Relaxed surfaces of CaNa4C3N6 (Im-3m)

Miller indices refer to the conventional cell with roughly a = 7.3 Å. A slab's termination, or an adsorbate's site, needn't be the most stable one. Unless it was free, the lattice is the bulk crystal's, which may come from another functional.

A (100) slab (9 C, 3 Ca, 18 N and 12 Na atoms), relaxed in r2SCAN:
42
Lattice="7.196 0 0 0 7.196 0 0 0 25.814" pbc="T T F"
Na 5.637 1.559 7.934
Na 1.559 5.637 7.934
N 0 0 8.084
C 0 0 9.305
C 3.598 0 9.301
N 3.709 1.225 9.308
N 5.971 3.487 9.308
C 0 3.598 9.301
N 1.225 3.709 9.308
N 3.487 5.971 9.308
Ca 3.598 3.598 9.387
N 0 0 10.549
Na 1.74 1.74 11.005
Na 5.456 5.456 11.005
Na 5.406 1.79 11.188
Na 1.79 5.406 11.188
N 3.598 3.598 11.68
Ca 0 0 12.907
N 2.37 0 12.907
C 3.598 0 12.907
N 4.826 0 12.907
N 0 2.37 12.907
C 0 3.598 12.907
C 3.598 3.598 12.907
N 0 4.826 12.907
N 3.598 3.598 14.134
Na 1.79 1.79 14.626
Na 5.406 5.406 14.626
Na 5.456 1.74 14.809
Na 1.74 5.456 14.809
N 0 0 15.265
Ca 3.598 3.598 16.427
C 0 0 16.509
C 3.598 0 16.513
N 3.487 1.225 16.506
N 1.225 3.487 16.506
C 0 3.598 16.513
N 5.971 3.709 16.506
N 3.709 5.971 16.506
N 0 0 17.73
Na 1.559 1.559 17.88
Na 5.637 5.637 17.88

A (100) slab (9 C, 3 Ca, 18 N and 12 Na atoms), relaxed in r2SCAN with the first 14 atoms held:
42
Lattice="7.196 0 0 0 7.196 0 0 0 27.0427" pbc="T T F"
N 0 0 12.337
Na 1.799 1.799 12.907
Na 5.397 1.799 12.907
Na 1.799 5.397 12.907
Na 5.397 5.397 12.907
N 3.598 3.598 13.477
Ca 0 0 14.706
N 2.369 0 14.706
C 3.598 0 14.706
N 4.827 0 14.706
N 0 2.369 14.706
C 0 3.598 14.706
C 3.598 3.598 14.706
N 0 4.827 14.706
Ca 0 7.187 7.231
N 0 2.358 7.697
C 0 3.589 7.673
N 0 4.82 7.697
N 2.367 7.188 7.697
C 3.598 7.188 7.674
N 4.829 7.188 7.697
Na 1.653 1.646 9.235
Na 5.543 1.646 9.235
Na 1.652 5.537 9.235
Na 5.544 5.537 9.235
N 0 7.189 9.88
N 3.598 1.229 11.046
C 0 3.596 11.037
N 1.232 3.596 11.046
N 5.964 3.596 11.046
N 3.598 5.961 11.048
C 3.598 7.193 11.038
C 0 7.192 11.099
Ca 3.598 3.595 11.176
N 3.598 3.631 15.939
Na 1.821 2.017 16.423
Na 5.375 2.017 16.423
Na 1.731 5.325 16.48
Na 5.465 5.325 16.48
N 0 6.762 17.1
C 0 0.723 17.583
N 0 1.89 17.935

A (310) slab (15 C, 5 Ca, 30 N and 20 Na atoms), relaxed in r2SCAN with the first 36 atoms held:
70
Lattice="7.196 0 0 -3.598 11.3779 0 0 0 28.7013" pbc="T T F"
N 0 6.078 12.033
C 0 2.276 12.061
N 1.229 2.276 12.061
Ca 3.598 2.276 12.061
N 5.967 2.276 12.061
Na -1.799 7.965 12.061
Na 1.799 7.965 12.061
N 3.598 9.852 12.089
N 3.598 4.523 12.81
Na 1.799 0 13.199
Na 5.397 0 13.199
C 0 5.689 13.199
C 3.598 5.689 13.199
N 3.598 6.855 13.588
N 3.598 1.526 14.309
Na 1.799 3.413 14.337
Na 5.397 3.413 14.337
N -1.229 9.102 14.337
C 0 9.102 14.337
N 1.229 9.102 14.337
Ca 3.598 9.102 14.337
N 0 5.3 14.365
N 3.598 11.35 15.086
C 0 1.138 15.475
C 3.598 1.138 15.475
Na -1.799 6.827 15.475
Na 1.799 6.827 15.475
N 0 2.303 15.863
N 3.598 0.749 16.64
Ca 0 4.551 16.612
N 2.369 4.551 16.612
C 3.598 4.551 16.612
N 4.827 4.551 16.612
N 3.598 8.353 16.584
Na -1.799 10.24 16.612
Na 1.799 10.24 16.612
Ca 0 0.178 7.475
C 0 11.051 7.547
N -1.236 11.046 7.571
N 1.236 11.046 7.571
N 0 2.13 8.508
C 0 3.292 8.914
Na -1.828 9.182 8.953
Na 1.828 9.182 8.953
N 0 4.427 9.358
N 3.598 10.551 9.722
Na 1.697 0.979 9.811
Na 5.499 0.979 9.811
Ca 0 6.669 9.803
N 2.366 6.965 9.795
C 3.598 6.952 9.783
N 4.83 6.965 9.795
N 0 9.079 10.479
C 0 10.266 10.805
C 3.598 10.199 10.915
N 3.598 0.079 11.12
Na 1.707 4.649 11.147
Na 5.49 4.649 11.147
N 0 6.807 17.106
C 0 8.024 17.401
Na 1.882 2.106 17.685
Na 5.314 2.106 17.685
C 3.598 7.791 17.704
N 0 9.2 17.678
N 3.598 7.232 18.775
Na -1.639 6.095 18.896
Na 1.639 6.095 18.896
N 0 1.998 19.045
C 0 3.22 19.136
N 0 4.461 19.122

A (110) slab (18 C, 6 Ca, 36 N and 24 Na atoms), relaxed in r2SCAN:
84
Lattice="7.196 0 0 0 10.1767 0 0 0 30.2851" pbc="T T F"
N 5.858 0 7.152
C 7.102 0 7.263
N 1.118 0 7.418
Ca 3.462 0 7.576
Na 5.882 2.263 7.894
Na 5.882 7.914 7.894
N 3.799 1.664 9.11
N 3.799 8.513 9.11
N 7.115 3.492 9.349
N 7.115 6.685 9.349
Na 1.625 0 10.019
C 3.675 2.543 9.967
Na 1.587 5.088 9.967
C 3.675 7.634 9.967
Na 5.319 0 10.236
C 7.15 2.576 10.156
Na 5.558 5.088 10.156
C 7.15 7.601 10.156
N 3.576 3.412 10.826
N 3.576 6.764 10.826
N 7.166 1.641 10.968
N 7.166 8.536 10.968
Ca 3.558 5.088 12.547
N 2.353 0 12.592
C 3.579 0 12.633
Ca 7.186 0 12.633
Na 1.774 2.527 12.569
Na 5.393 2.535 12.638
N 1.198 5.088 12.595
N 5.936 5.088 12.636
C 7.166 5.088 12.618
Na 1.774 7.65 12.569
Na 5.393 7.642 12.638
N 4.807 0 12.672
N 3.565 3.39 14.249
N 3.565 6.786 14.249
N 7.193 1.663 14.289
N 7.193 8.514 14.289
C 3.564 2.544 15.143
C 7.194 2.544 15.143
Na 1.782 5.088 15.126
Na 5.372 5.088 15.124
C 3.564 7.633 15.143
C 7.194 7.633 15.143
Na 1.782 0 15.159
Na 5.372 0 15.161
N 3.565 1.698 16.036
N 7.193 3.425 15.996
N 7.193 6.751 15.996
N 3.565 8.479 16.036
N 5.936 0 17.649
Na 5.393 2.553 17.647
N 4.807 5.088 17.613
Na 5.393 7.623 17.647
N 1.198 0 17.69
Ca 3.558 0 17.738
C 7.166 0 17.667
Na 1.774 2.561 17.716
N 2.353 5.088 17.693
C 3.579 5.088 17.652
Ca 7.186 5.088 17.652
Na 1.774 7.616 17.716
N 7.166 3.448 19.317
N 7.166 6.729 19.317
N 3.576 1.676 19.459
N 3.576 8.501 19.459
Na 5.319 5.088 20.049
Na 5.558 0 20.129
C 7.15 2.512 20.129
C 7.15 7.665 20.129
Na 1.587 0 20.318
C 3.675 2.545 20.318
Na 1.625 5.088 20.266
C 3.675 7.631 20.318
N 7.115 1.596 20.936
N 7.115 8.58 20.936
N 3.799 3.425 21.175
N 3.799 6.752 21.175
Na 5.882 2.825 22.391
Na 5.882 7.351 22.391
Ca 3.462 5.088 22.709
N 1.118 5.088 22.867
C 7.102 5.088 23.022
N 5.858 5.088 23.133
